Relaxed structures from a DFT study of interstitial H in amorphous In-Ga-Zn oxide (In:Ga:Zn = 1:3:2)

They can include metastable forms and reference structures, such as a clean host or a free molecule. Learned potentials proposed many of the starting structures, and made any amorphous part.

A periodic cell (Ga36HIn12O96Zn24, charge +1), relaxed in HSE06:
169
Lattice="12.8426 0 0 0 12.8426 0 0 0 12.8426" pbc="T T T"
O 8.288 11.756 0.009
In 2.227 3.12 0.151
Ga 5.977 2.861 0.335
O 3.954 8.604 0.293
Ga 10.071 12.103 0.303
O 7.105 1.379 0.36
Zn 10.147 7.745 0.394
O 6.319 9.844 0.437
In 8.883 2.609 0.539
Zn 0.073 5.812 0.479
In 3.459 6.49 0.499
O 7.318 4.08 0.684
Zn 12.072 2.806 0.753
O 0.781 12.07 0.757
O 10.467 3.834 0.942
O 1.532 6.954 1.062
O 2.26 1.301 1.226
O 4.42 3 1.248
O 0.701 4.107 1.321
In 7.334 6.086 1.329
O 9.73 9.399 1.305
In 4.425 10.496 1.298
Ga 7.106 12.592 1.267
O 11.328 6.542 1.354
Zn 0.662 8.534 1.373
Zn 7.792 9.495 1.713
O 5.33 12.47 1.851
Zn 4.109 1.179 1.99
O 10.738 11.987 1.986
Ga 10.521 5.143 2.252
O 4.152 5.763 2.298
O 7.006 7.801 2.357
O 12.669 9.882 2.433
Ga 1.098 11.271 2.395
O 9.004 1.583 2.493
Ga 10.852 10.15 2.497
O 2.687 10.397 2.515
O 7.764 11.499 2.631
O 11.963 1.9 2.688
Zn 1.084 1.57 2.766
O 8.804 5.495 2.774
Zn 5.039 4.055 2.909
Ga 10.609 0.732 2.958
Zn 0.671 4.821 3.133
O 6.319 2.534 3.32
O 5.166 9.758 3.297
O 1.188 12.622 3.631
Zn 6.05 11.431 3.694
O 3.51 1.695 3.816
O 11.547 4.726 3.789
Ga 3.299 6.147 3.85
Ga 8.066 2.273 3.923
O 1.487 6.393 3.887
Zn 5.94 7.924 3.91
O 1.147 3.112 4.048
O 10.136 10.026 4.165
O 6.301 5.339 4.271
Zn 8.935 11.596 4.318
Zn 12.081 2.933 4.529
Ga 8.135 5.255 4.503
In 3.446 9.745 4.483
Ga 2.705 0.095 4.642
O 10.269 0.164 4.631
O 3.748 4.458 4.584
O 4.546 12.329 4.7
In 5.442 1.365 4.845
O 4.022 7.587 4.766
O 8.863 3.593 4.915
O 11.831 7.585 4.985
Ga 0.817 7.643 5.076
O 1.478 9.338 5.08
Ga 2.634 3.019 5.199
O 7.284 11.438 5.318
Zn 11.024 5.857 5.355
O 7.514 1.371 5.467
O 7.049 8.338 5.528
Ga 10.897 9.074 5.509
O 9.142 6.315 5.632
Ga 5.376 4.629 5.764
O 2.565 11.439 5.855
O 2.373 1.265 6.023
O 4.913 2.84 6.215
Ga 6.626 9.961 6.207
O 4.803 10.064 6.256
Zn 11.139 0.187 6.354
O 12.033 2.225 6.445
Ga 0.892 10.787 6.363
O 12.087 9.965 6.537
Ga 8.363 7.637 6.618
O 1.528 7.005 6.669
Zn 3.52 7.246 6.689
Zn 8.148 3.099 6.789
O 1.806 3.535 6.85
O 6.968 4.656 6.835
Ga 4.236 11.758 6.758
O 11.976 5.143 6.935
O 9.696 8.874 6.911
O 0.081 12.495 6.978
O 5.462 0.272 7.058
O 4.444 5.576 7.083
In 7.623 12.788 7.075
Ga 1.035 1.763 7.166
O 9.609 12.364 7.348
Ga 11.417 3.547 7.625
Ga 5.345 1.968 7.821
Ga 0.507 6.042 7.8
O 7.42 10.525 7.795
Zn 3.151 4.323 8.045
Zn 9.678 10.569 7.957
O 9.656 3.464 8.079
O 7.17 1.915 8.22
O 7.457 7.498 8.243
O 1.206 10.248 8.235
O 3.756 8.299 8.282
Zn 12.412 9.057 8.261
In 6.274 5.766 8.39
O 3.726 11.543 8.526
Ga 2.937 9.899 8.717
O 1.103 1.259 8.939
O 4.171 2.863 8.891
O 12.401 7.26 8.873
O 1.607 5.169 9.055
In 0.084 12.133 9.081
H 0.315 4.098 9.227
O 12.356 3.521 9.274
O 11.388 10.442 9.25
In 7.025 9.249 9.375
Ga 9.107 4.112 9.714
O 4.715 5.825 9.735
O 11.502 0.852 9.906
Ga 4.172 7.605 9.948
O 7.497 5.065 10.024
O 5.373 0.718 10.235
Zn 7.168 1.556 10.189
O 10.098 5.594 10.221
O 8.519 0.101 10.25
Ga 0.083 1.989 10.303
O 8.816 9.987 10.336
Ga 11.59 6.648 10.421
O 3.48 9.768 10.456
O 6.312 10.877 10.502
Ga 4.278 2.143 10.571
O 5.848 8.117 10.645
In 4.446 11.697 10.565
Ga 9.952 1.11 10.775
Ga 1.795 5.737 10.801
Ga 10.582 9.775 10.774
O 8.926 2.689 10.888
Zn 8.53 6.398 11.033
O 2.725 7.285 11.039
O 0.99 12.12 10.998
Ga 7.891 11.454 11.086
Zn 5.686 5.117 11.249
O 10.851 8.076 11.335
O 5.582 3.186 11.404
O 0.056 5.82 11.383
O 2.841 1.649 11.53
Zn 2.442 9.08 11.894
O 0.317 2.407 12.034
O 2.836 4.836 12.049
O 11.104 11.073 12.013
Ga 0.117 11.065 12.224
O 0.665 9.368 12.422
Ga 2.144 0.124 12.503
Ga 5.738 8.309 12.499
O 3.577 11.772 12.493
O 10.23 1.036 12.634
O 8.361 7.148 12.682
O 5.603 6.408 12.759

A periodic cell (Ga36HIn12O96Zn24, charge -1), relaxed in r2SCAN:
169
Lattice="12.8426 0 0 0 12.8426 0 0 0 12.8426" pbc="T T T"
In 2.126 3.11 0.132
O 8.401 11.845 0.19
Ga 5.918 2.845 0.267
O 4.034 8.618 0.34
Zn 10.135 7.7 0.372
O 6.402 9.888 0.367
Ga 10.189 12.199 0.416
In 8.8 2.566 0.484
Zn 0.074 5.785 0.495
In 3.497 6.475 0.484
Zn 11.962 2.687 0.729
O 7.257 4.069 0.667
O 0.759 12.074 0.741
O 10.395 3.755 0.992
O 1.56 6.889 1.115
O 2.275 1.313 1.249
O 4.448 3.01 1.311
O 0.612 4.05 1.346
O 11.31 6.493 1.326
In 4.512 10.538 1.304
In 7.285 6.068 1.357
Zn 0.771 8.506 1.441
O 9.732 9.295 1.382
Ga 7.289 0.003 1.455
Zn 7.789 9.552 1.746
O 5.425 12.565 1.922
Zn 4.138 1.212 2.066
O 10.862 11.923 2.085
O 8.51 1.29 2.189
Ga 10.484 5.111 2.231
O 4.215 5.764 2.297
O 6.913 7.84 2.299
Ga 1.12 11.261 2.366
O 12.713 9.836 2.458
Ga 10.886 10.072 2.512
O 2.671 10.317 2.462
O 7.723 11.373 2.676
Zn 1.1 1.664 2.768
O 11.93 1.847 2.754
O 8.787 5.523 2.771
Zn 5.158 4.009 2.934
Zn 0.641 4.858 3.117
O 5.135 9.798 3.308
Ga 11.144 0.344 3.424
O 6.374 2.436 3.448
O 1.264 12.658 3.535
Zn 6.003 11.489 3.699
O 11.528 4.75 3.761
Ga 3.309 6.143 3.822
O 3.476 1.737 3.88
O 1.487 6.397 3.888
Zn 5.887 7.963 3.876
Ga 8.24 1.921 3.981
O 1.109 3.17 4.069
O 6.317 5.256 4.234
O 10.207 10.155 4.216
Zn 8.837 11.6 4.303
O 9.648 0.58 4.474
Zn 12.013 2.984 4.53
Ga 8.148 5.092 4.482
In 3.378 9.764 4.479
O 3.762 4.473 4.587
Ga 2.643 0.148 4.704
O 4.459 12.322 4.727
H 11.963 12.547 4.67
O 8.938 3.453 4.813
O 3.985 7.605 4.754
In 5.433 1.351 4.948
O 11.802 7.577 4.888
Ga 0.791 7.605 5.115
O 1.407 9.333 5.138
Ga 2.623 3.075 5.194
Zn 10.977 5.859 5.327
O 7.196 11.46 5.348
O 6.969 8.347 5.508
Ga 10.875 9.03 5.486
O 9.09 6.275 5.59
O 7.463 1.401 5.694
Ga 5.389 4.592 5.757
O 2.458 11.482 5.893
O 2.238 1.357 6.051
Ga 6.526 9.966 6.215
Zn 11.146 0.301 6.298
O 4.871 2.848 6.306
O 4.689 10.043 6.26
O 11.992 2.232 6.442
Ga 0.82 10.743 6.454
Ga 8.31 7.625 6.559
O 1.474 6.951 6.698
Zn 3.459 7.231 6.688
O 12.002 9.856 6.668
Zn 8.088 2.992 6.776
O 1.81 3.729 6.844
O 7 4.616 6.801
O 11.951 5.094 6.822
O 9.613 8.891 6.83
Ga 4.154 11.752 6.777
O 4.511 5.631 7.044
O 5.375 0.263 7.076
O 12.82 12.371 7.087
Ga 1.023 2.038 7.234
O 9.665 12.306 7.207
In 7.601 12.705 7.203
Ga 11.321 3.573 7.654
Zn 10.219 10.588 7.744
Ga 0.528 5.81 7.812
O 7.22 10.583 7.814
Ga 5.332 1.921 7.922
O 9.534 3.47 8.037
Zn 3.256 4.417 8.077
O 7.477 7.523 8.228
O 3.761 8.257 8.295
O 1.212 10.136 8.266
O 7.138 1.816 8.387
In 6.316 5.776 8.357
Zn 12.516 8.913 8.399
O 3.655 11.536 8.553
Ga 2.949 9.853 8.733
O 4.087 2.86 8.885
O 12.376 7.096 8.855
O 1.06 1.427 8.954
O 1.833 5.333 9.038
O 12.177 3.712 9.242
In 0.128 12.258 9.152
O 11.428 10.349 9.334
In 7.094 9.302 9.411
Ga 9.085 4.057 9.725
O 4.738 5.817 9.705
O 11.505 0.885 9.9
O 7.476 5.037 10.025
Ga 4.209 7.593 9.97
O 5.26 0.731 10.179
Ga 12.778 2.287 10.204
O 10.044 5.551 10.285
Zn 7.114 1.407 10.394
Ga 11.586 6.533 10.426
O 8.539 12.84 10.362
O 3.528 9.73 10.473
Ga 4.186 2.166 10.567
O 5.9 8.115 10.644
O 8.756 9.88 10.635
O 6.336 10.944 10.55
In 4.438 11.69 10.581
Ga 9.962 1.064 10.799
Ga 1.823 5.73 10.801
Ga 10.559 9.734 10.847
O 8.94 2.652 10.924
O 1.073 12.029 10.997
Zn 8.481 6.377 11.056
O 2.811 7.258 11.148
Zn 5.699 5.127 11.228
Ga 7.881 11.395 11.339
O 5.468 3.232 11.371
O 0.096 5.806 11.415
O 10.901 8.017 11.354
O 2.789 1.621 11.551
O 0.243 2.458 11.995
Zn 2.523 9.089 11.956
O 2.837 4.797 12.06
O 11.124 11.05 12.091
Ga 0.141 11.006 12.216
Ga 2.15 0.112 12.532
Ga 5.817 8.306 12.513
O 0.738 9.33 12.475
O 3.59 11.759 12.541
O 10.363 1.087 12.653
O 5.616 6.398 12.732
O 8.319 7.151 12.694
O 6.988 1.348 12.834

A periodic cell (Ga36HIn12O96Zn24, charge -1), relaxed in HSE06:
169
Lattice="12.8426 0 0 0 12.8426 0 0 0 12.8426" pbc="T T T"
O 6.994 1.36 0.001
In 2.091 3.111 0.109
O 8.389 11.839 0.183
Ga 5.926 2.855 0.27
O 4.007 8.615 0.34
Zn 10.146 7.702 0.382
O 6.372 9.866 0.384
Ga 10.173 12.195 0.413
In 8.79 2.562 0.497
Zn 0.079 5.79 0.489
In 3.491 6.47 0.498
Zn 11.955 2.698 0.736
O 7.262 4.08 0.665
O 0.784 12.073 0.736
O 10.377 3.742 1.006
O 1.559 6.902 1.102
O 2.276 1.334 1.235
O 4.475 3.009 1.328
O 0.605 4.053 1.343
In 7.3 6.078 1.344
O 11.308 6.474 1.327
In 4.503 10.537 1.304
Zn 0.774 8.524 1.418
O 9.742 9.299 1.388
Ga 7.28 0.001 1.455
Zn 7.786 9.54 1.742
O 5.42 12.557 1.916
Zn 4.142 1.223 2.072
O 10.858 11.93 2.077
O 8.494 1.289 2.19
Ga 10.479 5.104 2.234
O 4.204 5.768 2.303
O 6.937 7.822 2.319
O 12.718 9.851 2.449
Ga 1.128 11.267 2.366
Ga 10.893 10.083 2.509
O 2.679 10.332 2.471
O 7.715 11.369 2.67
Zn 1.109 1.661 2.771
O 11.935 1.842 2.759
O 8.782 5.514 2.769
Zn 5.154 4.002 2.949
Zn 0.632 4.859 3.121
O 5.122 9.794 3.305
Ga 11.128 0.35 3.416
O 6.367 2.408 3.462
O 1.271 12.658 3.534
Zn 5.994 11.482 3.694
O 11.518 4.748 3.767
Ga 3.312 6.138 3.831
O 3.471 1.734 3.888
O 1.493 6.399 3.886
Zn 5.891 7.973 3.878
Ga 8.224 1.913 3.984
O 1.112 3.175 4.066
O 10.223 10.158 4.212
O 6.314 5.229 4.252
Zn 8.83 11.589 4.291
O 9.635 0.574 4.46
Zn 12.023 2.98 4.525
Ga 8.146 5.088 4.475
In 3.38 9.756 4.479
O 3.76 4.47 4.596
Ga 2.642 0.147 4.708
O 4.46 12.335 4.733
H 11.962 12.558 4.664
O 8.915 3.446 4.812
O 3.983 7.602 4.755
O 11.814 7.581 4.9
In 5.428 1.35 4.96
Ga 0.802 7.604 5.115
O 1.422 9.328 5.143
Ga 2.619 3.07 5.188
Zn 10.977 5.868 5.334
O 7.193 11.45 5.345
O 6.97 8.354 5.516
Ga 10.886 9.035 5.482
O 9.079 6.269 5.593
O 7.457 1.391 5.7
Ga 5.389 4.585 5.772
O 2.459 11.484 5.894
O 2.221 1.355 6.043
O 4.686 10.049 6.245
Ga 6.519 9.966 6.217
Zn 11.15 0.295 6.303
O 4.875 2.84 6.309
O 11.996 2.237 6.448
Ga 0.83 10.74 6.466
Ga 8.314 7.631 6.555
O 1.479 6.941 6.693
Zn 3.464 7.223 6.695
O 12.01 9.855 6.665
Zn 8.092 2.991 6.774
O 1.82 3.716 6.841
O 6.989 4.603 6.826
O 11.955 5.1 6.832
O 9.62 8.891 6.816
Ga 4.154 11.751 6.775
O 5.373 0.258 7.079
O 4.516 5.624 7.055
O 12.814 12.355 7.107
Ga 1.022 2.042 7.231
O 9.655 12.301 7.2
In 7.598 12.696 7.184
Ga 11.324 3.579 7.654
Zn 10.232 10.59 7.739
Ga 0.528 5.824 7.817
O 7.202 10.583 7.815
Ga 5.338 1.916 7.916
O 9.54 3.472 8.037
Zn 3.255 4.399 8.079
O 7.475 7.531 8.222
O 3.77 8.263 8.296
O 1.229 10.125 8.259
O 7.136 1.792 8.383
In 6.332 5.78 8.359
Zn 12.523 8.925 8.404
O 3.677 11.527 8.552
Ga 2.959 9.856 8.735
O 1.045 1.432 8.947
O 4.1 2.842 8.89
O 12.383 7.104 8.857
O 1.83 5.326 9.039
O 12.175 3.706 9.239
In 0.123 12.279 9.159
O 11.428 10.349 9.337
In 7.096 9.307 9.409
Ga 9.094 4.059 9.722
O 4.765 5.824 9.7
O 11.502 0.886 9.914
O 7.49 5.046 10.024
Ga 4.215 7.584 9.957
O 5.262 0.722 10.216
Ga 12.77 2.289 10.2
O 10.06 5.55 10.269
O 8.55 -0.001 10.37
Zn 7.12 1.393 10.378
Ga 11.59 6.543 10.421
O 3.521 9.746 10.473
Ga 4.192 2.159 10.575
O 5.888 8.136 10.636
O 8.761 9.885 10.618
O 6.344 10.937 10.557
In 4.452 11.68 10.582
Ga 9.961 1.075 10.807
Ga 1.823 5.734 10.798
Ga 10.561 9.738 10.847
O 8.944 2.657 10.916
O 1.058 12.041 10.992
Zn 8.511 6.375 11.051
O 2.82 7.254 11.126
Zn 5.713 5.133 11.228
O 10.896 8.02 11.346
Ga 7.892 11.396 11.328
O 5.444 3.245 11.389
O 0.099 5.824 11.408
O 2.779 1.63 11.543
Zn 2.512 9.073 11.935
O 0.226 2.474 11.986
O 2.811 4.807 12.079
O 11.123 11.052 12.093
Ga 0.14 11.024 12.215
Ga 2.168 0.117 12.531
Ga 5.774 8.312 12.499
O 0.733 9.348 12.462
O 3.601 11.766 12.534
O 10.342 1.081 12.657
O 5.61 6.413 12.734
O 8.346 7.125 12.698

A periodic cell (Ga36HIn12O96Zn24, charge -1), relaxed in r2SCAN:
169
Lattice="12.8426 0 0 0 12.8426 0 0 0 12.8426" pbc="T T T"
In 2.231 3.137 0.128
O 8.344 11.804 0.082
O 7.066 1.372 0.334
Ga 5.949 2.866 0.33
O 4.024 8.64 0.271
Ga 10.144 12.123 0.299
Zn 10.16 7.765 0.412
In 8.859 2.59 0.491
In 3.51 6.518 0.464
O 6.374 9.874 0.464
Zn 0.138 5.952 0.58
Zn 12.075 2.856 0.683
O 7.301 4.092 0.664
O 0.728 12.132 0.679
O 10.444 3.817 0.907
O 2.242 1.308 1.208
O 4.382 3.015 1.241
O 1.633 7.015 1.186
O 0.702 4.141 1.322
O 9.731 9.418 1.312
In 4.426 10.523 1.271
Ga 7.157 12.639 1.346
In 7.306 6.104 1.366
O 11.301 6.524 1.357
Zn 1.015 8.723 1.511
Zn 7.812 9.518 1.764
O 5.335 12.495 1.884
Zn 4.084 1.184 1.977
O 10.805 12.004 1.98
Ga 10.509 5.112 2.228
O 4.213 5.81 2.287
Ga 1.016 11.366 2.337
O 8.947 1.49 2.413
O 7.013 7.828 2.43
O 12.664 9.931 2.432
O 2.523 10.285 2.366
Ga 10.853 10.17 2.507
Zn 1.05 1.656 2.725
O 11.927 1.952 2.688
O 7.755 11.48 2.683
O 8.796 5.472 2.756
Zn 5.055 4.075 2.888
Ga 10.601 0.738 2.964
Zn 0.623 4.833 3.14
O 6.261 2.522 3.256
O 5.054 9.753 3.251
O 1.118 12.691 3.577
Zn 6.015 11.378 3.707
O 3.447 1.69 3.807
O 11.51 4.7 3.777
Ga 3.265 6.153 3.803
Ga 7.996 2.156 3.871
O 1.453 6.367 3.931
Zn 5.836 7.897 3.896
O 1.142 3.15 4.054
O 6.314 5.318 4.247
O 10.123 10.032 4.168
In 3.307 9.78 4.423
Zn 8.895 11.602 4.449
O 3.771 4.484 4.532
Ga 8.138 5.166 4.477
O 10.277 0.136 4.617
Zn 12.074 2.939 4.574
O 4.357 12.226 4.633
Ga 2.557 0.154 4.688
O 3.939 7.61 4.727
In 5.367 1.262 4.76
O 8.792 3.478 4.852
O 11.801 7.536 4.866
Ga 0.776 7.619 5.13
O 1.357 9.359 5.075
O 7.413 0.99 5.183
Ga 2.669 3.083 5.176
Zn 11.002 5.831 5.349
O 7.174 11.185 5.301
Ga 10.839 8.97 5.45
O 9.107 6.272 5.595
O 6.814 8.168 5.63
Ga 5.428 4.585 5.738
O 2.358 11.532 5.898
O 2.269 1.383 6.044
O 4.884 2.808 6.121
Ga 6.378 9.819 6.25
O 4.543 10.011 6.218
Ga 0.726 10.772 6.416
Zn 10.854 0.498 6.477
O 12.126 2.356 6.493
Ga 8.294 7.587 6.585
O 11.999 9.75 6.648
O 1.493 7.033 6.732
Zn 3.498 7.236 6.663
Ga 4.09 11.756 6.717
H 9.643 1.74 6.82
Zn 8.379 2.953 6.838
O 1.935 3.775 6.836
O 12.02 5.147 6.845
O 9.587 8.846 6.806
O 5.346 0.261 6.931
O 6.991 4.454 6.852
O 4.561 5.63 7.021
O 12.614 12.347 7.04
In 7.52 12.603 7.033
Ga 1.077 2.132 7.229
O 9.49 12.066 7.17
Ga 5.36 1.954 7.725
Ga 11.358 3.641 7.702
Zn 10.29 10.501 7.731
Ga 0.571 5.862 7.837
O 6.931 10.549 7.834
O 7.175 1.754 8.122
O 9.59 3.892 8.115
Zn 3.33 4.451 8.116
O 1.24 10.164 8.211
O 7.531 7.456 8.282
O 3.813 8.253 8.274
In 6.373 5.701 8.364
Zn 12.599 8.89 8.394
O 3.673 11.569 8.515
Ga 2.986 9.865 8.666
O 4.231 2.861 8.839
O 1.096 1.436 8.921
O 12.419 7.098 8.929
O 1.866 5.328 9.049
In 0.129 12.281 9.08
O 12.217 3.742 9.299
O 11.498 10.322 9.307
In 7.074 9.255 9.39
O 4.761 5.771 9.692
Ga 9.146 4.176 9.844
O 11.531 0.92 9.885
Ga 4.23 7.554 9.935
Zn 7.218 1.446 10.092
O 7.504 5.108 10.113
O 5.401 0.709 10.197
Ga 12.836 2.291 10.199
O 8.575 0.019 10.268
O 3.545 9.753 10.413
Ga 4.314 2.147 10.531
Ga 11.632 6.561 10.513
O 8.789 9.892 10.509
In 4.463 11.696 10.54
O 10.086 5.588 10.552
O 5.906 8.073 10.645
O 6.322 10.856 10.615
Ga 9.982 1.088 10.765
Ga 1.842 5.734 10.808
Ga 10.584 9.725 10.787
O 8.889 2.639 10.862
O 1.07 12.07 10.94
Zn 8.467 6.49 11.111
O 2.824 7.275 11.106
Ga 7.911 11.413 11.189
Zn 5.723 5.123 11.253
O 5.568 3.203 11.4
O 10.931 8.056 11.399
O 2.885 1.652 11.511
O 0.152 5.848 11.494
Zn 2.514 9.112 11.86
O 0.334 2.442 11.99
O 2.903 4.835 12.049
O 11.134 11.072 11.985
Ga 0.151 11.034 12.163
Ga 2.13 0.151 12.448
Ga 5.83 8.336 12.494
O 0.769 9.375 12.47
O 3.569 11.783 12.485
O 10.286 1.057 12.619
O 8.294 7.284 12.745
O 5.639 6.419 12.756

A periodic cell (Ga36HIn12O96Zn24, charge -1), relaxed in HSE06:
169
Lattice="12.8426 0 0 0 12.8426 0 0 0 12.8426" pbc="T T T"
In 2.217 3.138 0.117
O 8.321 11.791 0.062
Ga 5.954 2.867 0.339
O 4.002 8.635 0.269
Ga 10.115 12.119 0.297
O 7.07 1.375 0.374
Zn 10.178 7.764 0.42
In 8.854 2.584 0.533
In 3.508 6.511 0.476
O 6.345 9.861 0.463
Zn 0.148 5.956 0.575
Zn 12.077 2.876 0.692
O 7.302 4.09 0.679
O 0.743 12.132 0.678
O 10.435 3.811 0.921
O 2.237 1.322 1.196
O 4.39 3.011 1.245
O 1.637 7.029 1.169
O 0.705 4.146 1.324
O 9.735 9.419 1.31
In 4.405 10.513 1.267
Ga 7.112 12.603 1.315
In 7.319 6.107 1.355
O 11.308 6.511 1.362
Zn 1.039 8.747 1.501
Zn 7.807 9.5 1.742
O 5.305 12.475 1.86
Zn 4.075 1.191 1.98
O 10.78 12.008 1.972
Ga 10.506 5.111 2.234
O 4.204 5.806 2.292
Ga 1.021 11.367 2.334
O 8.973 1.526 2.447
O 7.008 7.815 2.42
O 12.662 9.945 2.428
O 2.516 10.274 2.363
Ga 10.856 10.176 2.499
Zn 1.06 1.655 2.732
O 11.935 1.939 2.706
O 7.731 11.481 2.663
O 8.794 5.475 2.756
Zn 5.043 4.065 2.9
Ga 10.603 0.736 2.971
Zn 0.619 4.836 3.147
O 5.033 9.754 3.246
O 6.254 2.51 3.27
O 1.146 12.687 3.568
Zn 6.002 11.374 3.701
O 3.448 1.691 3.813
O 11.506 4.703 3.783
Ga 3.272 6.147 3.812
Ga 7.986 2.157 3.884
O 1.464 6.374 3.923
Zn 5.84 7.905 3.891
O 1.148 3.156 4.054
O 10.127 10.015 4.154
O 6.312 5.306 4.266
In 3.308 9.763 4.425
Zn 8.888 11.582 4.414
O 3.771 4.481 4.543
Ga 8.135 5.169 4.473
O 10.28 0.103 4.609
Zn 12.084 2.941 4.574
O 4.367 12.245 4.636
Ga 2.567 0.153 4.692
O 3.942 7.605 4.729
In 5.363 1.271 4.769
O 8.767 3.484 4.859
O 11.816 7.54 4.883
Ga 0.791 7.615 5.13
O 1.373 9.353 5.084
O 7.401 0.988 5.186
Ga 2.666 3.08 5.176
O 7.176 11.187 5.29
Zn 11.004 5.84 5.359
Ga 10.854 8.977 5.445
O 9.1 6.269 5.596
O 6.833 8.187 5.613
Ga 5.43 4.582 5.754
O 2.366 11.532 5.897
O 2.261 1.381 6.038
O 4.888 2.805 6.126
Ga 6.381 9.826 6.24
O 4.552 10.019 6.198
Ga 0.74 10.776 6.435
Zn 10.841 0.477 6.471
O 12.137 2.367 6.496
Ga 8.298 7.596 6.574
O 12.004 9.765 6.639
O 1.501 7.014 6.725
Zn 3.502 7.226 6.672
Ga 4.096 11.753 6.715
H 9.661 1.75 6.81
Zn 8.379 2.962 6.844
O 1.945 3.759 6.838
O 9.603 8.838 6.796
O 5.346 0.256 6.937
O 6.976 4.448 6.881
O 12.021 5.153 6.858
O 4.562 5.623 7.033
In 7.52 12.602 7.009
O 12.618 12.341 7.064
Ga 1.077 2.129 7.228
O 9.474 12.07 7.2
Ga 5.365 1.95 7.721
Ga 11.364 3.642 7.703
Zn 10.283 10.498 7.727
Ga 0.572 5.871 7.845
O 6.935 10.541 7.822
O 7.172 1.736 8.114
O 9.6 3.884 8.12
Zn 3.33 4.432 8.119
O 1.253 10.152 8.206
O 7.517 7.467 8.263
O 3.822 8.26 8.275
In 6.384 5.707 8.37
Zn 12.593 8.906 8.392
O 3.693 11.556 8.512
Ga 2.991 9.866 8.67
O 4.245 2.843 8.849
O 1.081 1.442 8.92
O 12.428 7.109 8.928
O 1.866 5.324 9.051
In 0.11 12.309 9.093
O 12.22 3.742 9.295
O 11.49 10.323 9.309
In 7.067 9.257 9.377
O 4.785 5.774 9.693
Ga 9.151 4.177 9.842
O 11.528 0.931 9.911
Ga 4.236 7.545 9.923
Zn 7.224 1.428 10.073
O 7.519 5.123 10.113
O 5.406 0.701 10.239
Ga 12.833 2.301 10.2
O 8.586 0.019 10.276
O 3.532 9.768 10.415
Ga 4.323 2.141 10.544
O 10.105 5.586 10.53
Ga 11.64 6.571 10.505
O 8.787 9.888 10.486
In 4.47 11.687 10.539
O 5.895 8.093 10.637
O 6.326 10.855 10.595
Ga 9.974 1.103 10.777
Ga 1.844 5.737 10.807
Ga 10.579 9.729 10.786
O 8.886 2.643 10.85
O 1.044 12.085 10.94
Zn 8.507 6.492 11.108
O 2.832 7.27 11.086
Ga 7.915 11.407 11.164
Zn 5.742 5.125 11.254
O 5.554 3.21 11.42
O 10.921 8.058 11.386
O 2.88 1.659 11.509
O 0.158 5.869 11.486
Zn 2.498 9.092 11.842
O 0.328 2.469 11.986
O 11.123 11.073 11.99
O 2.883 4.846 12.068
Ga 0.14 11.049 12.167
Ga 2.138 0.153 12.443
Ga 5.791 8.339 12.482
O 0.763 9.396 12.464
O 3.568 11.785 12.472
O 10.251 1.052 12.628
O 5.637 6.431 12.757
O 8.328 7.251 12.754
